Crystal record: Ag3AsS3Te (R3m)

Ag3AsS3Te was built from Cu3VS3Te (R3m; itself a constructed crystal) by replacing Cu by Ag, then replacing V by As.

Method
HSE06: hybrid DFT (VASP), gave the structure
r2SCAN: meta-GGA DFT (VASP), relaxed for itself
PET-MAD-S 1.6: machine-learned potential, relaxed for itself
TASK: meta-GGA DFT (VASP), at the HSE06 geometry

Computing times, on virtual CPUs of a shared Intel Xeon server
Method | k-points | One run
HSE06 (VASP) | 3×3×3 | 3.9 min on 6 CPUs
r2SCAN (VASP) | 4×4×4 | 3.4 min on 1 CPU
TASK (VASP) | 4×4×4 | 2.4 min on 1 CPU
HSE12s (VASP) | 3×3×3 | 2.3 min on 8 CPUs
PET-MAD-S 1.6 | n/a | under 1 s on 1 CPU
One run is the wall time to compute the 8-atom cell from scratch, at fixed geometry with those k-points, plus any analysis of its bands, orbitals and charges, which differs between methods. Semilocal runs correct the energies, forces and stresses of HSE06 (VASP) for a coarse k-mesh, and a single run's time leaves them out.

Spin-orbit coupling is left out of the properties listed below, though the crystal holds Te. The formation energy's elemental references include the S8 molecule. TASK is a meta-GGA for band gaps, whose exchange depends strongly on the kinetic energy density, with LDA correlation. The HSE06 k-mesh is coarse, which can put its gap about 0.05 eV off.

Structure
The crystal is trigonal (R3m). Its primitive cell in extended XYZ format, in Å:
8
Lattice="4.7947 2.7682 3.5615 -4.7947 2.7682 3.5615 0 -5.5365 3.5615" pbc="T T T"
S 3.025 -1.747 8.168
S 0 3.493 8.168
S -3.025 -1.747 8.168
As 0 0 1.794
Ag -2.411 1.392 3.588
Ag 0 -2.783 3.588
Ag 2.411 1.392 3.588
Te 0 0 4.337

Ag has 3 S at 2.65 to 2.68 and 1 Te at 2.88 Å.

Properties
Band gap (eV): HSE06 gives 1.79, r2SCAN gives 0.80, TASK gives 1.35
Formation energy (eV/atom): HSE06 gives −0.055, r2SCAN gives 0.027, PET-MAD-S 1.6 gives −0.003
Volume per atom (Å³): HSE06 gives 35.45, r2SCAN gives 34.05, PET-MAD-S 1.6 gives 32.53
Bulk modulus (GPa): PET-MAD-S 1.6 gives 12
Harmonic-mean electron mass (m_e): r2SCAN gives 0.876, TASK gives 1.247
Harmonic-mean hole mass (m_e): r2SCAN gives 0.95, TASK gives 0.94

In HSE06 the gap is direct. PBEsol in the program GPAW disagrees on the band gap, giving 0.33 eV.

Stability
At 0 K, PET-MAD-S 1.6 finds a vibration that is very soft or unstable.